Relaxed structures from a DFT study of Re on S's site in free-standing monolayer 2H-MoS2

They can include metastable forms and reference structures, such as a clean host or a free molecule. Learned potentials proposed many of the starting structures, and made any amorphous part.

A slab (Mo36ReS71, charge +2, net moment 1 μB), relaxed in r2SCAN+rVV10:
108
Lattice="19.0338 0 0 -9.5169 16.4837 0 0 0 19" pbc="T T F"
S 0.001 1.829 7.81
S 3.256 1.799 7.883
S 1.574 4.667 7.864
S -7.868 15.514 7.892
S 7.85 15.535 7.868
S 9.527 1.842 8.026
S 12.7 1.846 8.018
S 6.361 1.852 8.004
S 15.882 1.857 7.975
S -1.6 4.549 7.973
S 4.783 4.583 7.972
S 7.948 4.581 8.019
S 11.113 4.58 8.031
S 14.276 4.578 8.02
S -3.181 7.311 8.018
S 3.182 7.342 7.983
S 6.357 7.327 8.006
S 9.529 7.32 8.025
S 12.692 7.317 8.032
S -0.019 7.355 7.98
S -4.765 10.061 8.028
S -1.6 10.078 8.012
S 1.58 10.082 7.998
S 4.76 10.072 8
S 7.937 10.062 8.007
S 11.11 10.058 8.021
S -6.358 12.798 8.008
S -3.177 12.812 8.015
S -0.009 12.825 8.011
S 3.161 12.82 7.998
S 6.335 12.803 7.982
S 9.528 12.798 7.976
S -4.722 15.545 7.979
S -1.581 15.575 8.013
S 1.576 15.577 8.011
S 4.725 15.569 7.98
Mo 1.623 2.769 9.307
Mo 9.511 16.445 9.32
Mo 15.861 0.015 9.498
Mo -1.482 2.689 9.507
Mo 4.735 2.758 9.525
Mo -0.017 5.486 9.496
Mo 3.17 5.479 9.504
Mo 1.583 8.238 9.541
Mo 4.759 13.739 9.541
Mo 7.941 13.744 9.504
Mo 11.08 13.755 9.531
Mo -6.335 16.478 9.489
Mo 6.338 0.01 9.557
Mo 9.516 0.007 9.576
Mo 12.69 0.006 9.561
Mo 14.309 2.748 9.567
Mo 7.933 2.754 9.579
Mo 11.116 2.751 9.586
Mo -3.157 5.466 9.567
Mo 6.346 5.495 9.561
Mo 9.523 5.494 9.586
Mo 12.699 5.489 9.59
Mo -1.592 8.238 9.561
Mo 4.76 8.239 9.555
Mo 7.936 8.239 9.572
Mo 11.106 8.236 9.587
Mo 14.277 8.229 9.587
Mo -3.18 10.986 9.578
Mo -0.006 10.989 9.564
Mo 3.172 10.989 9.556
Mo 6.347 10.988 9.555
Mo 9.518 10.988 9.563
Mo 12.683 10.985 9.582
Mo -4.771 13.738 9.559
Mo -1.595 13.741 9.57
Mo 1.583 13.74 9.564
S 1.532 4.496 11
S 7.969 15.644 11.003
S 3.051 1.794 11.104
S 6.31 1.847 11.107
S 9.52 1.835 11.138
S 12.72 1.829 11.128
S 15.962 1.816 11.081
S -1.525 4.502 11.081
S 4.735 4.581 11.088
S 7.925 4.584 11.135
S 11.111 4.576 11.147
S 14.3 4.564 11.137
S -3.155 7.301 11.129
S 0.002 7.3 11.085
S 3.162 7.296 11.087
S 6.339 7.325 11.121
S 9.515 7.326 11.142
S 12.695 7.32 11.148
S -4.76 10.069 11.14
S -1.586 10.067 11.125
S 1.587 10.064 11.11
S 4.758 10.072 11.113
S 7.928 10.078 11.121
S 11.095 10.076 11.137
S -6.376 12.844 11.111
S -3.186 12.826 11.125
S -0.003 12.822 11.122
S 3.18 12.824 11.11
S 6.363 12.843 11.088
S 9.501 12.841 11.091
S -4.774 15.578 11.091
S -1.598 15.577 11.124
S 1.591 15.57 11.124
S 4.78 15.577 11.085
S -7.964 15.707 11.115
Re 0.638 1.481 11.19

A slab (Mo36ReS71, charge +2, net moment 3 μB), relaxed in r2SCAN+rVV10:
108
Lattice="19.0338 0 0 -9.5169 16.4837 0 0 0 19" pbc="T T F"
S 0.004 1.829 7.823
S 1.577 4.662 7.845
S 7.854 15.534 7.845
S 3.242 1.805 7.89
S 15.879 1.849 7.946
S -1.593 4.554 7.946
S 4.782 4.577 7.939
S 3.183 7.349 7.936
S -0.017 7.355 7.942
S 6.329 12.799 7.935
S 9.53 12.801 7.94
S -7.873 15.521 7.89
S 4.724 15.568 7.941
S 6.363 1.842 7.975
S 9.526 1.838 7.991
S 12.701 1.843 7.986
S 7.951 4.576 7.98
S 11.117 4.576 7.997
S 14.282 4.575 7.991
S -3.176 7.31 7.987
S 6.359 7.324 7.96
S 9.532 7.317 7.983
S 12.698 7.315 7.997
S -4.76 10.062 7.992
S -1.601 10.08 7.976
S 1.577 10.086 7.955
S 4.758 10.073 7.952
S 7.94 10.062 7.96
S 11.115 10.057 7.98
S -6.345 12.8 7.975
S -3.179 12.818 7.984
S -0.014 12.828 7.974
S 3.156 12.822 7.954
S -4.736 15.555 7.968
S -1.587 15.575 7.984
S 1.573 15.576 7.976
Mo 1.617 2.784 9.334
Mo 9.5 16.439 9.334
Mo 3.17 0.002 9.485
Mo 6.34 0.008 9.534
Mo 9.516 0.006 9.541
Mo 12.685 0.002 9.524
Mo -1.505 2.7 9.48
Mo 11.116 2.744 9.549
Mo 14.31 2.743 9.535
Mo 4.755 2.755 9.505
Mo 7.934 2.753 9.542
Mo -3.151 5.466 9.535
Mo 0 5.5 9.467
Mo 3.171 5.501 9.464
Mo 6.35 5.493 9.516
Mo 9.527 5.494 9.545
Mo -4.75 8.232 9.55
Mo -1.59 8.243 9.524
Mo 1.586 8.244 9.497
Mo 4.764 8.243 9.505
Mo 7.935 8.239 9.524
Mo 11.109 8.233 9.545
Mo -3.178 10.987 9.542
Mo -0.003 10.993 9.523
Mo 3.168 10.991 9.508
Mo 6.346 10.983 9.505
Mo 9.52 10.985 9.517
Mo 12.686 10.983 9.543
Mo -4.768 13.736 9.534
Mo -1.597 13.742 9.537
Mo 1.581 13.736 9.523
Mo 4.756 13.735 9.496
Mo 7.923 13.734 9.464
Mo 11.094 13.737 9.505
Mo 6.338 16.481 9.467
Mo 12.7 5.488 9.554
S 15.957 1.803 11.047
S -1.514 4.509 11.047
S 1.562 4.555 10.981
S 4.74 4.592 11.048
S 0.009 7.314 11.05
S 3.168 7.314 11.045
S 6.352 12.83 11.044
S 9.496 12.83 11.048
S 4.773 15.566 11.049
S 7.939 15.6 10.98
S 3.079 1.828 11.058
S 6.325 1.846 11.082
S 9.52 1.833 11.1
S 12.718 1.823 11.089
S 7.925 4.586 11.091
S 11.11 4.575 11.105
S 14.304 4.562 11.098
S -3.151 7.305 11.09
S 6.34 7.327 11.07
S 9.514 7.328 11.094
S 12.696 7.321 11.105
S -4.758 10.07 11.101
S -1.582 10.072 11.085
S 1.59 10.068 11.065
S 4.758 10.073 11.061
S 7.927 10.077 11.07
S 11.094 10.075 11.092
S -6.367 12.831 11.083
S -3.182 12.825 11.094
S -0.001 12.821 11.083
S 3.178 12.82 11.065
S -4.777 15.579 11.072
S -1.595 15.574 11.094
S 1.59 15.564 11.085
S -7.974 15.653 11.059
Re 0.534 1.521 11.177

A slab (Mo36ReS71, net moment 3 μB), relaxed in r2SCAN+rVV10:
108
Lattice="19.0338 0 0 -9.5169 16.4837 0 0 0 19" pbc="T T F"
S 0 1.831 7.787
S 3.209 1.817 7.827
S 15.829 1.818 7.829
S -1.592 4.614 7.829
S 1.592 4.616 7.827
S -7.902 15.544 7.829
S 7.902 15.544 7.828
S 6.355 1.833 7.9
S 9.517 1.833 7.915
S 12.68 1.833 7.9
S 4.766 4.582 7.894
S 7.934 4.58 7.916
S 11.101 4.58 7.916
S 14.269 4.582 7.895
S -3.179 7.333 7.901
S 3.18 7.333 7.9
S 6.348 7.327 7.916
S 9.517 7.326 7.922
S 12.687 7.327 7.917
S 0 7.352 7.884
S -4.76 10.072 7.916
S -1.588 10.08 7.909
S 1.589 10.08 7.908
S 4.76 10.072 7.915
S 7.931 10.07 7.916
S 11.104 10.07 7.917
S -6.342 12.81 7.902
S -3.167 12.815 7.909
S 0 12.82 7.912
S 3.168 12.815 7.908
S 6.342 12.811 7.9
S 9.518 12.812 7.895
S -4.736 15.554 7.884
S -1.579 15.566 7.909
S 1.58 15.566 7.908
S 4.737 15.554 7.884
Mo 0.001 -0.001 9.334
Mo -1.584 2.746 9.337
Mo 1.588 2.748 9.332
Mo 3.172 0.001 9.404
Mo 15.863 0 9.405
Mo 4.749 2.744 9.436
Mo 14.286 2.744 9.437
Mo -3.164 5.487 9.437
Mo 0 5.493 9.405
Mo 3.164 5.487 9.436
Mo -7.933 13.747 9.438
Mo 7.934 13.747 9.437
Mo 6.345 0 9.454
Mo 9.517 0 9.469
Mo 12.69 0 9.454
Mo 7.929 2.747 9.469
Mo 11.107 2.747 9.469
Mo 6.342 5.492 9.466
Mo 9.517 5.493 9.476
Mo 12.693 5.492 9.467
Mo -4.757 8.239 9.47
Mo -1.586 8.241 9.455
Mo 1.587 8.241 9.454
Mo 4.757 8.239 9.469
Mo 7.931 8.242 9.476
Mo 11.104 8.242 9.476
Mo -6.345 10.991 9.47
Mo -3.172 10.988 9.469
Mo 0 10.988 9.467
Mo 3.173 10.989 9.469
Mo 6.346 10.991 9.469
Mo 9.517 10.992 9.467
Mo -4.759 13.735 9.455
Mo -1.586 13.736 9.467
Mo 1.587 13.736 9.467
Mo 4.759 13.736 9.454
S 3.096 1.825 10.956
S 6.323 1.831 11.01
S 9.518 1.831 11.025
S 12.712 1.831 11.01
S 15.938 1.824 10.958
S -1.542 4.516 10.958
S 1.542 4.514 10.956
S 4.74 4.568 11.002
S 7.925 4.576 11.027
S 11.11 4.576 11.027
S 14.295 4.567 11.003
S -3.161 7.306 11.011
S 0.001 7.304 10.992
S 3.162 7.306 11.01
S 6.34 7.321 11.027
S 9.517 7.325 11.033
S 12.695 7.321 11.028
S -4.758 10.073 11.026
S -1.585 10.066 11.021
S 1.586 10.066 11.02
S 4.759 10.073 11.025
S 7.932 10.079 11.027
S 11.102 10.079 11.028
S -6.356 12.839 11.011
S -3.177 12.824 11.021
S 0.001 12.82 11.023
S 3.178 12.824 11.02
S 6.356 12.839 11.01
S 9.517 12.842 11.003
S -7.963 15.639 10.958
S -4.777 15.579 10.992
S -1.592 15.57 11.02
S 1.593 15.57 11.02
S 4.777 15.578 10.992
S 7.964 15.637 10.956
Re 0.01 1.83 11.213

A slab (Mo36ReS71, charge +1, net moment 2 μB), relaxed in r2SCAN+rVV10:
108
Lattice="19.0338 0 0 -9.5169 16.4837 0 0 0 19" pbc="T T F"
S 0.005 1.835 7.821
S 15.79 1.807 7.894
S -1.576 4.662 7.863
S -7.85 15.534 7.861
S 7.874 15.521 7.896
S 3.165 1.848 7.952
S 6.338 1.843 7.994
S 9.506 1.838 8.003
S 12.666 1.841 7.984
S 1.598 4.562 7.954
S 4.756 4.578 7.998
S 7.92 4.579 8.008
S 11.086 4.58 7.994
S 14.255 4.581 7.957
S -3.179 7.347 7.958
S 3.179 7.314 7.997
S 6.34 7.317 8.009
S 9.505 7.32 8
S 12.678 7.327 7.98
S 0.017 7.356 7.957
S -4.756 10.073 7.974
S -1.577 10.084 7.975
S 1.6 10.079 7.992
S 4.761 10.061 8.006
S 7.923 10.059 7.997
S 11.098 10.064 7.981
S -6.328 12.801 7.957
S -3.156 12.82 7.974
S 0.012 12.825 7.99
S 3.176 12.814 7.997
S 6.345 12.798 7.988
S 9.508 12.803 7.958
S -4.72 15.565 7.954
S -1.573 15.574 7.989
S 1.582 15.572 7.995
S 4.729 15.551 7.975
Mo 17.425 2.776 9.34
Mo -9.499 16.454 9.339
Mo 3.186 0.004 9.479
Mo 6.348 0.002 9.537
Mo 12.689 0.008 9.543
Mo 15.861 0.002 9.485
Mo 1.51 2.701 9.485
Mo 4.732 2.745 9.542
Mo 14.279 2.752 9.513
Mo -3.167 5.497 9.486
Mo 0.01 5.499 9.482
Mo 3.157 5.471 9.544
Mo 12.687 5.496 9.535
Mo -4.759 8.242 9.529
Mo -1.583 8.244 9.519
Mo 1.59 8.241 9.54
Mo 11.099 8.24 9.545
Mo -6.343 10.987 9.529
Mo -3.169 10.989 9.532
Mo 0.006 10.991 9.543
Mo 9.517 10.987 9.536
Mo -7.924 13.737 9.484
Mo -4.753 13.736 9.517
Mo -1.58 13.739 9.542
Mo 4.767 13.734 9.545
Mo 7.939 13.743 9.517
Mo 9.518 0.005 9.555
Mo 7.919 2.749 9.561
Mo 11.098 2.752 9.555
Mo 6.335 5.489 9.566
Mo 9.51 5.494 9.56
Mo 4.755 8.231 9.564
Mo 7.927 8.237 9.562
Mo 3.178 10.988 9.557
Mo 6.348 10.984 9.558
Mo 1.593 13.74 9.552
S 15.953 1.83 11.05
S -1.549 4.541 10.997
S -7.939 15.616 10.991
S 3.085 1.81 11.06
S 6.317 1.826 11.104
S 9.512 1.834 11.114
S 12.708 1.844 11.094
S 1.525 4.51 11.062
S 4.733 4.563 11.111
S 7.924 4.576 11.121
S 11.109 4.584 11.108
S 14.296 4.585 11.066
S -3.164 7.31 11.068
S -0.003 7.31 11.069
S 3.155 7.303 11.106
S 6.339 7.32 11.122
S 9.52 7.327 11.114
S 12.695 7.326 11.093
S -4.757 10.073 11.086
S -1.587 10.067 11.088
S 1.585 10.069 11.104
S 4.759 10.068 11.117
S 7.94 10.076 11.11
S 11.107 10.078 11.093
S -6.352 12.835 11.067
S -3.177 12.822 11.087
S 0.002 12.821 11.102
S 3.182 12.825 11.109
S 6.367 12.834 11.096
S 9.535 12.837 11.067
S -4.77 15.571 11.067
S -1.59 15.568 11.102
S 1.594 15.574 11.107
S 4.777 15.581 11.076
S 7.974 15.661 11.055
Re -0.46 1.557 11.179

A slab (Mo36ReS71, charge +1, net moment 2 μB), relaxed in r2SCAN+rVV10:
108
Lattice="19.0338 0 0 -9.5169 16.4837 0 0 0 19" pbc="T T F"
S -0.01 1.838 7.817
S 3.24 1.809 7.894
S 1.573 4.666 7.864
S -7.876 15.521 7.891
S 7.852 15.538 7.866
S 6.362 1.845 7.988
S 9.524 1.842 8.007
S 12.692 1.846 7.998
S 15.864 1.852 7.953
S -1.601 4.569 7.952
S 4.775 4.583 7.96
S 7.944 4.582 7.999
S 11.109 4.582 8.011
S 14.273 4.581 7.999
S -3.182 7.318 7.996
S 6.352 7.329 7.985
S 9.524 7.322 8.003
S 12.69 7.32 8.01
S -0.019 7.363 7.956
S 3.178 7.351 7.961
S -4.762 10.063 8.004
S -1.599 10.084 7.991
S 1.577 10.09 7.977
S 4.756 10.078 7.979
S 7.932 10.066 7.984
S 11.107 10.061 7.997
S -6.343 12.798 7.984
S -3.174 12.817 7.995
S -0.011 12.83 7.992
S 3.157 12.825 7.979
S 6.329 12.807 7.963
S 9.521 12.805 7.959
S -4.728 15.552 7.973
S -1.583 15.576 7.997
S 1.573 15.579 7.994
S 4.721 15.57 7.959
Mo 1.598 2.775 9.337
Mo 9.504 16.457 9.338
Mo 3.171 0 9.481
Mo 6.342 0.01 9.544
Mo 12.685 0.007 9.542
Mo 15.85 0.01 9.483
Mo -1.513 2.708 9.483
Mo 14.299 2.749 9.545
Mo 4.747 2.753 9.516
Mo -3.161 5.476 9.543
Mo -0.014 5.506 9.48
Mo 3.165 5.5 9.488
Mo 6.343 5.498 9.539
Mo -1.592 8.246 9.539
Mo 1.581 8.248 9.52
Mo 4.757 8.246 9.533
Mo 7.931 8.243 9.549
Mo -0.007 10.995 9.544
Mo 3.168 10.994 9.535
Mo 6.343 10.992 9.533
Mo 9.515 10.99 9.538
Mo -4.767 13.734 9.542
Mo 1.58 13.743 9.546
Mo 4.753 13.741 9.522
Mo 7.925 13.744 9.49
Mo 11.096 13.741 9.513
Mo 9.513 0.008 9.559
Mo 7.931 2.755 9.559
Mo 11.111 2.752 9.566
Mo 9.52 5.497 9.564
Mo 12.696 5.492 9.568
Mo 11.104 8.24 9.563
Mo 14.277 8.234 9.563
Mo -3.179 10.99 9.556
Mo 12.685 10.985 9.556
Mo -1.594 13.743 9.553
S 1.543 4.543 10.992
S 7.946 15.628 10.998
S -7.975 15.653 11.046
S 3.067 1.822 11.051
S 6.319 1.845 11.097
S 9.518 1.837 11.119
S 12.715 1.831 11.108
S 15.949 1.817 11.061
S -1.528 4.516 11.06
S 4.732 4.586 11.069
S 7.921 4.587 11.113
S 11.107 4.58 11.125
S 14.298 4.568 11.113
S -3.157 7.308 11.106
S 0 7.315 11.069
S 3.16 7.313 11.07
S 6.335 7.329 11.097
S 9.512 7.331 11.117
S 12.692 7.324 11.123
S -4.761 10.071 11.116
S -1.587 10.072 11.104
S 1.585 10.071 11.09
S 4.755 10.077 11.09
S 7.926 10.082 11.097
S 11.093 10.08 11.11
S -6.367 12.835 11.094
S -3.184 12.827 11.108
S -0.003 12.824 11.104
S 3.176 12.826 11.091
S 6.353 12.841 11.072
S 9.501 12.84 11.068
S -4.781 15.58 11.074
S -1.597 15.577 11.109
S 1.589 15.572 11.106
S 4.772 15.577 11.072
Re 0.45 1.579 11.183

A slab (Mo36ReS71, charge +1), relaxed in r2SCAN+rVV10:
108
Lattice="19.0338 0 0 -9.5169 16.4837 0 0 0 19" pbc="T T F"
S -0.163 1.754 7.628
S 1.587 4.803 7.696
S 3.343 1.725 7.883
S 15.816 1.842 7.911
S -1.654 4.588 7.865
S -0.032 7.384 7.937
S 7.854 15.518 7.879
S 6.393 1.822 8.019
S 9.535 1.83 8.016
S 12.677 1.834 7.99
S 4.804 4.567 7.975
S 7.948 4.589 8.02
S 11.096 4.591 8.019
S 14.237 4.59 7.975
S 3.196 7.329 7.989
S 6.357 7.338 8.024
S 9.52 7.343 8.038
S 12.672 7.347 8.028
S -3.207 7.351 7.986
S -4.784 10.097 8.045
S -1.607 10.092 8.014
S 1.582 10.074 8.006
S 4.76 10.064 8.023
S 7.941 10.083 8.039
S -3.181 12.818 8.044
S -0.008 12.814 8.023
S 3.16 12.803 8.008
S 6.333 12.796 8
S 9.547 12.835 8.026
S -4.727 15.544 8.047
S 4.717 15.549 7.964
S -7.876 15.587 8.012
S -1.574 15.557 8.029
S 1.576 15.558 8.008
S 11.101 10.093 8.054
S -6.376 12.843 8.064
Mo 1.516 2.761 8.878
Mo 18.96 0.046 9.377
Mo -1.546 2.712 9.38
Mo -0.052 5.472 9.397
Mo 12.689 0.001 9.546
Mo 15.849 0.008 9.472
Mo 14.286 2.751 9.521
Mo 3.166 5.427 9.477
Mo 15.85 5.483 9.5
Mo -1.6 8.237 9.538
Mo 1.574 8.215 9.529
Mo 4.752 13.735 9.547
Mo 7.927 13.753 9.525
Mo 3.261 0.023 9.628
Mo 4.79 2.752 9.554
Mo 7.961 2.752 9.574
Mo 11.118 2.751 9.568
Mo 6.346 5.497 9.567
Mo 9.521 5.505 9.585
Mo 12.687 5.5 9.568
Mo 4.754 8.228 9.573
Mo 7.932 8.25 9.594
Mo 14.265 8.247 9.579
Mo 11.099 8.255 9.601
Mo -3.18 10.987 9.595
Mo -0.005 10.977 9.572
Mo 3.168 10.976 9.571
Mo 6.34 10.989 9.582
Mo 9.515 11.013 9.602
Mo 12.675 11.01 9.618
Mo -4.759 13.736 9.608
Mo -1.581 13.73 9.591
Mo 1.586 13.728 9.571
Mo -7.955 13.801 9.599
Mo -3.146 16.475 9.591
Mo 0.013 16.482 9.577
S 1.45 4.245 10.814
Re 1.172 1.777 10.905
S 15.966 1.835 11.015
S -1.551 4.492 10.978
S -0.013 7.242 11.038
S 7.937 15.653 11.007
S 9.545 1.834 11.131
S 12.727 1.833 11.104
S 6.386 1.851 11.123
S 4.727 4.574 11.09
S 7.931 4.585 11.132
S 11.115 4.579 11.132
S 14.3 4.568 11.091
S 3.136 7.24 11.07
S -3.162 7.29 11.097
S 6.334 7.32 11.137
S 12.694 7.321 11.142
S -1.583 10.044 11.126
S 1.58 10.031 11.114
S 4.747 10.06 11.133
S 7.922 10.087 11.15
S 0.01 12.804 11.135
S 3.179 12.816 11.12
S 6.348 12.849 11.108
S 9.489 12.875 11.133
S -1.558 15.565 11.146
S 1.606 15.566 11.122
S 4.78 15.587 11.077
S 9.515 7.33 11.153
S -4.762 10.069 11.154
S 11.091 10.086 11.167
S -3.164 12.81 11.156
S -6.378 12.864 11.163
S -4.707 15.536 11.165
S -8.013 15.816 11.159
S 3.454 1.715 11.372

A slab (Mo36ReS71, charge +1, net moment 4 μB), relaxed in r2SCAN+rVV10:
108
Lattice="19.0338 0 0 -9.5169 16.4837 0 0 0 19" pbc="T T F"
S 0.004 1.832 7.779
S 3.213 1.814 7.816
S 15.829 1.814 7.817
S -1.586 4.609 7.82
S 1.594 4.609 7.82
S -7.906 15.543 7.82
S 7.914 15.544 7.82
S 6.355 1.831 7.888
S 9.521 1.833 7.902
S 12.687 1.831 7.889
S 4.769 4.583 7.882
S 7.939 4.577 7.903
S 11.103 4.577 7.903
S 14.273 4.582 7.881
S -3.177 7.328 7.888
S 0.004 7.349 7.873
S 3.185 7.328 7.889
S 6.349 7.324 7.903
S 9.521 7.325 7.908
S 12.692 7.324 7.903
S -4.757 10.071 7.902
S -1.582 10.074 7.895
S 1.591 10.074 7.896
S 4.765 10.071 7.903
S 7.936 10.067 7.903
S 11.105 10.067 7.902
S -6.337 12.808 7.887
S -3.166 12.811 7.894
S 0.004 12.819 7.898
S 3.174 12.812 7.895
S 6.345 12.808 7.888
S 9.52 12.813 7.884
S -4.735 15.555 7.871
S -1.574 15.563 7.894
S 1.583 15.563 7.895
S 4.743 15.555 7.873
Mo 0.004 0.01 9.331
Mo 1.596 2.738 9.324
Mo 17.447 2.738 9.325
Mo 4.751 2.748 9.425
Mo 14.291 2.748 9.425
Mo -3.157 5.481 9.426
Mo 0.004 5.494 9.396
Mo 3.165 5.481 9.426
Mo -1.587 8.235 9.442
Mo 1.595 8.235 9.442
Mo -7.924 13.743 9.425
Mo -4.756 13.737 9.44
Mo 4.764 13.738 9.441
Mo 7.932 13.743 9.426
Mo -6.35 16.479 9.393
Mo -3.164 16.478 9.44
Mo 3.173 16.479 9.441
Mo 6.358 16.479 9.394
Mo 9.521 0.002 9.454
Mo 7.928 2.742 9.455
Mo 11.114 2.742 9.456
Mo 6.349 5.487 9.453
Mo 9.521 5.496 9.462
Mo 12.692 5.487 9.453
Mo -4.753 8.241 9.456
Mo 4.761 8.241 9.456
Mo 7.93 8.237 9.462
Mo 11.111 8.237 9.462
Mo -3.165 10.983 9.454
Mo 0.004 10.99 9.453
Mo 3.173 10.984 9.455
Mo 6.355 10.987 9.456
Mo 9.521 10.994 9.453
Mo 12.687 10.987 9.455
Mo -1.587 13.731 9.452
Mo 1.595 13.731 9.452
S 3.102 1.819 10.945
S 15.94 1.819 10.946
S -1.537 4.51 10.947
S 1.544 4.509 10.947
S -7.962 15.634 10.948
S 7.971 15.634 10.949
S 6.325 1.828 10.995
S 9.521 1.83 11.011
S 12.717 1.828 10.995
S 4.744 4.568 10.99
S 7.931 4.573 11.013
S 11.111 4.573 11.013
S 14.297 4.568 10.99
S -3.16 7.303 10.997
S 0.004 7.304 10.981
S 3.168 7.303 10.998
S 6.342 7.318 11.013
S 9.521 7.325 11.018
S 12.7 7.319 11.012
S -4.754 10.073 11.01
S -1.58 10.063 11.006
S 1.588 10.063 11.006
S 4.762 10.073 11.011
S 7.938 10.076 11.013
S 11.104 10.076 11.013
S -6.349 12.835 10.996
S -3.175 12.82 11.005
S 0.004 12.819 11.008
S 3.183 12.821 11.006
S 6.358 12.835 10.997
S 9.521 12.841 10.989
S -4.774 15.577 10.978
S -1.587 15.566 11.005
S 1.594 15.566 11.005
S 4.782 15.577 10.979
Re 0.007 1.853 11.221

A slab (Mo36ReS71, charge +2, net moment 1 μB), relaxed in HSE06:
108
Lattice="18.902 0 0 -9.451 16.3696 0 0 0 19" pbc="T T F"
S 0 1.817 7.807
S 3.23 1.791 7.876
S 1.565 4.627 7.857
S -7.817 15.406 7.882
S 7.802 15.429 7.859
S 6.313 1.841 7.993
S 9.46 1.83 8.012
S 12.612 1.834 8.005
S 15.773 1.845 7.963
S -1.589 4.516 7.962
S 7.892 4.549 8.006
S 11.036 4.549 8.018
S 14.177 4.546 8.007
S 4.749 4.552 7.963
S -3.159 7.259 8.005
S -0.018 7.302 7.966
S 3.159 7.289 7.97
S 6.313 7.277 7.994
S 9.462 7.269 8.012
S 12.604 7.266 8.019
S -4.732 9.991 8.014
S -1.589 10.007 7.997
S 1.569 10.012 7.984
S 4.727 10.002 7.986
S 7.882 9.993 7.994
S 11.032 9.989 8.008
S -6.316 12.711 7.996
S -3.156 12.723 8
S -0.009 12.736 7.996
S 3.139 12.732 7.984
S 6.292 12.716 7.97
S 9.461 12.71 7.966
S -4.692 15.44 7.968
S -1.571 15.468 7.999
S 1.566 15.469 7.997
S 4.695 15.462 7.966
Mo 1.609 2.748 9.302
Mo 9.448 16.333 9.31
Mo 6.293 0.009 9.536
Mo 12.602 0.005 9.538
Mo 15.753 0.015 9.478
Mo -1.474 2.671 9.489
Mo 4.7 2.742 9.509
Mo 14.209 2.729 9.547
Mo -0.015 5.447 9.477
Mo 3.148 5.442 9.487
Mo 15.766 5.428 9.546
Mo 6.302 5.457 9.541
Mo -1.58 8.181 9.539
Mo 1.572 8.181 9.519
Mo 4.727 8.182 9.534
Mo -0.006 10.913 9.541
Mo 3.149 10.913 9.533
Mo 6.303 10.912 9.534
Mo 9.451 10.912 9.543
Mo -4.738 13.643 9.538
Mo -1.584 13.646 9.547
Mo 1.572 13.645 9.541
Mo 4.727 13.645 9.519
Mo 7.885 13.649 9.488
Mo 11 13.658 9.514
Mo -6.293 16.365 9.472
Mo 9.45 0.007 9.553
Mo 7.877 2.735 9.557
Mo 11.038 2.732 9.564
Mo 9.457 5.456 9.565
Mo 12.611 5.451 9.569
Mo 7.88 8.182 9.551
Mo 11.029 8.18 9.566
Mo 14.179 8.173 9.564
Mo -3.158 10.91 9.555
Mo 12.595 10.909 9.56
S 1.522 4.47 10.978
S 7.912 15.537 10.98
S 3.034 1.778 11.084
S 6.268 1.834 11.079
S 9.454 1.821 11.107
S 12.631 1.815 11.098
S 15.847 1.801 11.054
S -1.513 4.474 11.053
S 11.033 4.544 11.118
S 14.2 4.533 11.108
S 4.702 4.553 11.063
S 7.87 4.552 11.106
S 3.139 7.249 11.06
S -3.133 7.251 11.099
S 0.002 7.251 11.056
S 6.295 7.275 11.092
S 9.449 7.276 11.113
S 12.607 7.27 11.118
S -4.727 9.999 11.109
S -1.575 9.998 11.094
S 1.575 9.995 11.079
S 4.724 10.004 11.083
S 7.872 10.008 11.092
S 11.018 10.006 11.108
S -3.163 12.737 11.095
S -0.003 12.733 11.091
S 3.157 12.735 11.079
S 9.432 12.75 11.065
S -6.33 12.753 11.082
S 6.317 12.753 11.06
S -4.739 15.469 11.063
S -1.586 15.468 11.094
S 1.58 15.462 11.093
S 4.747 15.469 11.056
S -7.902 15.591 11.091
Re 0.638 1.462 11.193
